Relaxed structures: Fm-3m Al(111) on I41/a CaWO4(101)

14 cells of Al(111) on 3 of CaWO4(101), with [11-2] along [1-3-1]; the film is strained by +2.9% and −1.5% in the plane and −0.3% along its normal. The learned potential PET-MAD placed the film on the substrate, for up to three pairs of terminations. DFT then relaxed up to 6 Å on each side of the interface, with the rest of the substrate held and the rest of the film rigid, and the same atoms of each slab alone.

The interface (Al84Ca24O96W24), relaxed in r2SCAN+rVV10:
228
Lattice="7.8325 6.2051 0 -7.8325 6.2051 0 0 0 46.08" pbc="T T F"
O -3.692 5.567 7.016
O 1.53 5.567 7.016
O 6.751 5.567 7.016
O -1.957 3.325 7.446
O 3.264 3.325 7.446
Ca -5.159 7.339 7.436
Ca 0.062 7.339 7.436
Ca 5.284 7.339 7.436
O 0.653 9.53 7.446
O 0.736 2.44 7.935
O -1.875 8.645 7.935
O 3.347 8.645 7.935
W -2.649 4.766 8.205
W 2.572 4.766 8.205
W -0.039 10.971 8.205
O -6.483 5.862 8.544
O -1.261 5.862 8.544
O 3.961 5.862 8.544
O -3.842 7.161 9.268
O 1.379 7.161 9.268
O 6.601 7.16 9.268
W 0.024 2.209 9.534
W -2.587 8.414 9.534
W 2.635 8.414 9.534
O -3.504 4.371 9.754
O 1.718 4.371 9.754
O -0.893 10.576 9.754
O -0.842 3.603 10.255
O 4.38 3.603 10.255
O 1.769 9.808 10.255
O 1.319 1.637 10.63
O -1.292 7.842 10.63
O 3.93 7.842 10.63
Ca -5.224 5.795 10.697
Ca -0.003 5.795 10.697
Ca 5.219 5.795 10.697
O -1.256 1.261 11.933
Ca -2.612 3.281 11.856
Ca 2.609 3.281 11.856
O -3.866 7.466 11.933
O 1.355 7.466 11.933
Ca -0.001 9.486 11.856
O -1.793 5.5 12.337
O 3.429 5.5 12.337
O 0.818 11.706 12.337
O -4.404 4.721 12.698
O 0.818 4.721 12.698
O -1.793 10.927 12.698
W 0 0.712 13.068
W -2.611 6.918 13.068
W 2.611 6.918 13.068
O 1.26 1.944 13.399
O -1.351 8.149 13.399
O 3.87 8.149 13.399
O -1.26 3.133 13.921
O -3.871 9.338 13.921
O 1.351 9.338 13.921
W -5.222 4.364 14.252
W 0 4.364 14.252
W 5.222 4.364 14.252
O -3.429 6.56 14.622
O 1.793 6.56 14.622
O 7.014 6.56 14.622
O -6.04 5.781 14.983
O -0.818 5.781 14.983
O 4.404 5.781 14.983
O -3.962 3.821 15.406
O 1.26 3.821 15.406
Ca -5.222 8.016 15.437
Ca 0 8.016 15.437
Ca 5.222 8.016 15.437
O -1.351 10.027 15.406
Ca -2.611 5.463 16.621
Ca 2.611 5.463 16.621
Ca 0 11.668 16.621
O -1.26 3.452 16.651
O 3.962 3.452 16.651
O 1.351 9.658 16.651
O 0.818 1.492 17.074
O -1.793 7.698 17.074
O 3.429 7.697 17.074
O -4.404 6.919 17.435
O 0.818 6.919 17.435
O 6.04 6.918 17.435
W 0 2.909 17.805
W -2.611 9.115 17.805
W 2.611 9.115 17.805
O -3.962 4.141 18.136
O 1.26 4.141 18.136
O -1.351 10.346 18.136
O -6.481 5.33 18.659
O -1.26 5.33 18.659
O 3.962 5.33 18.659
W -5.222 6.561 18.989
W 0 6.561 18.989
W 5.222 6.561 18.989
O -0.818 2.552 19.359
O -3.429 8.758 19.359
O 1.793 8.758 19.359
O 1.793 1.773 19.721
O -0.818 7.979 19.721
O 4.403 7.978 19.721
O -3.968 6.022 20.142
Ca -2.607 4.002 20.171
Ca 2.634 3.99 20.194
O 1.239 6.014 20.163
O 6.461 6.016 20.158
Ca 0.013 10.201 20.184
Ca 0.012 1.456 21.343
O -6.502 5.635 21.401
O 3.927 5.645 21.431
O -1.29 5.666 21.385
Ca -2.599 7.674 21.351
Ca 2.638 7.668 21.356
O -4.393 3.68 21.747
O 0.856 3.693 21.752
O -1.767 9.906 21.772
O -1.759 2.843 22.152
O 0.871 9.036 22.219
O 3.491 2.791 22.295
W -5.212 5.078 22.517
W 0.04 5.115 22.46
W 5.251 5.11 22.522
O -4.016 6.387 22.87
O 1.273 6.367 22.881
O 6.458 6.403 22.899
O 1.228 1.347 23.457
O -1.292 7.584 23.482
O 3.958 7.581 23.544
W -2.543 2.561 23.738
W 2.654 2.355 23.823
W 0.063 8.715 23.787
O -0.725 4.727 23.993
O 1.81 10.932 24.041
O 4.492 4.742 24.061
O -3.342 4.016 24.294
O -0.712 10.152 24.417
O 1.985 3.817 24.512
Ca 2.65 6.048 24.718
Ca -2.535 6.102 24.708
Ca -0.026 12.315 24.767
O -1.388 2.097 25.08
O 1.125 8.054 25.128
O -4.261 7.744 25.199
Al -1.179 2.659 26.912
Al 1.145 8.158 27.032
Al -4.405 7.402 27.103
Al -5.558 4.646 27.514
Al -0.021 5.451 27.511
Al 1.634 3.296 27.59
Al 4.493 3.774 27.613
Al -2.784 4.977 27.631
Al 5.632 6.314 27.631
Al -1.629 7.749 27.588
Al 3.892 8.561 27.593
Al -0.502 10.343 27.616
Al 0.651 0.689 27.699
Al 2.77 5.968 27.763
Al -0.072 7.145 29.828
Al 5.517 8.033 29.847
Al 0.43 2.265 29.912
Al 3.236 2.667 29.876
Al -4.046 4.017 29.879
Al -1.233 4.463 29.871
Al 1.523 4.888 29.918
Al 7.166 5.789 29.923
Al -5.664 6.25 29.881
Al -2.917 6.701 29.864
Al 2.684 7.594 29.929
Al -1.794 9.336 29.913
Al 1.019 9.77 29.872
Al 4.362 5.348 29.952
Al -0.856 1.209 32.212
Al 1.941 1.652 32.212
Al -2.535 3.425 32.212
Al 0.263 3.869 32.212
Al 3.06 4.312 32.212
Al 5.857 4.755 32.212
Al -4.213 5.641 32.212
Al -1.416 6.085 32.212
Al 1.381 6.528 32.212
Al 4.179 6.971 32.212
Al -3.094 8.301 32.212
Al -0.297 8.744 32.212
Al 2.501 9.187 32.212
Al 0.822 11.403 32.212
Al 0.636 0.618 34.501
Al -1.043 2.834 34.501
Al 1.754 3.277 34.501
Al 4.552 3.721 34.501
Al -5.519 4.607 34.501
Al -2.721 5.05 34.501
Al 0.076 5.494 34.501
Al 2.873 5.937 34.501
Al 5.671 6.38 34.501
Al -4.4 7.267 34.501
Al -1.602 7.71 34.501
Al 1.195 8.153 34.501
Al 3.992 8.596 34.501
Al -0.483 10.369 34.501
Al 0.476 2.245 36.785
Al 3.273 2.688 36.785
Al -4 4.018 36.785
Al -1.202 4.461 36.785
Al 1.595 4.904 36.785
Al 4.392 5.347 36.785
Al 7.19 5.79 36.785
Al -5.678 6.234 36.785
Al -2.881 6.677 36.785
Al -0.083 7.12 36.785
Al 2.714 7.563 36.785
Al 5.511 8.007 36.785
Al -1.762 9.336 36.785
Al 1.036 9.779 36.785
Al -0.81 1.21 39.094
Al 1.987 1.653 39.094
Al -2.489 3.426 39.094
Al 0.309 3.87 39.094
Al 3.106 4.313 39.094
Al 5.903 4.756 39.094
Al -4.167 5.642 39.094
Al -1.37 6.086 39.094
Al 1.427 6.529 39.094
Al 4.225 6.972 39.094
Al -3.048 8.302 39.094
Al -0.251 8.745 39.094
Al 2.546 9.188 39.094
Al 0.868 11.404 39.094

The strained slab of Fm-3m Al(111) alone (Al84), relaxed in r2SCAN+rVV10:
84
Lattice="7.8325 6.2051 0 -7.8325 6.2051 0 0 0 25.6" pbc="T T F"
Al 0.65 0.619 7.029
Al -1.028 2.835 7.028
Al 1.769 3.279 7.029
Al 4.566 3.722 7.029
Al -5.505 4.608 7.029
Al -2.707 5.051 7.028
Al 0.09 5.495 7.029
Al 2.888 5.938 7.029
Al 5.685 6.381 7.029
Al -4.386 7.268 7.027
Al -1.588 7.711 7.029
Al 1.209 8.154 7.03
Al 4.007 8.597 7.029
Al -0.469 10.37 7.029
Al 0.482 2.249 9.36
Al 3.28 2.693 9.36
Al -3.994 4.022 9.36
Al -1.196 4.466 9.36
Al 1.601 4.909 9.36
Al 4.398 5.352 9.36
Al 7.196 5.795 9.36
Al -5.672 6.239 9.36
Al -2.875 6.682 9.36
Al -0.077 7.125 9.36
Al 2.72 7.568 9.36
Al 5.517 8.011 9.36
Al -1.756 9.341 9.36
Al 1.042 9.784 9.36
Al -0.809 1.209 11.657
Al 1.988 1.652 11.657
Al -2.488 3.425 11.657
Al 0.31 3.869 11.657
Al 3.107 4.312 11.657
Al 5.904 4.755 11.657
Al -4.166 5.641 11.657
Al -1.369 6.085 11.657
Al 1.428 6.528 11.657
Al 4.226 6.971 11.657
Al -3.047 8.301 11.657
Al -0.25 8.744 11.657
Al 2.547 9.187 11.657
Al 0.869 11.403 11.657
Al 0.683 0.618 13.947
Al -0.996 2.834 13.947
Al 1.801 3.278 13.947
Al 4.599 3.721 13.947
Al -5.472 4.607 13.947
Al -2.674 5.051 13.947
Al 0.123 5.494 13.947
Al 2.92 5.937 13.947
Al 5.718 6.38 13.947
Al -4.353 7.267 13.947
Al -1.555 7.71 13.947
Al 1.242 8.153 13.947
Al 4.039 8.596 13.947
Al -0.436 10.369 13.947
Al -2.274 1.801 16.23
Al 0.523 2.245 16.23
Al 3.321 2.688 16.23
Al -3.953 4.018 16.23
Al -1.155 4.461 16.23
Al 1.642 4.904 16.23
Al 4.439 5.347 16.23
Al 7.237 5.79 16.23
Al -5.631 6.234 16.23
Al -2.834 6.677 16.23
Al -0.036 7.12 16.23
Al 2.761 7.563 16.23
Al -1.715 9.336 16.23
Al 1.083 9.78 16.23
Al -0.763 1.21 18.539
Al 2.034 1.653 18.539
Al -2.442 3.426 18.539
Al 0.356 3.87 18.539
Al 3.153 4.313 18.539
Al 5.95 4.756 18.539
Al -4.12 5.643 18.539
Al -1.323 6.086 18.539
Al 1.474 6.529 18.539
Al 4.272 6.972 18.539
Al -3.001 8.302 18.539
Al -0.204 8.745 18.539
Al 2.593 9.188 18.539
Al 0.915 11.404 18.539
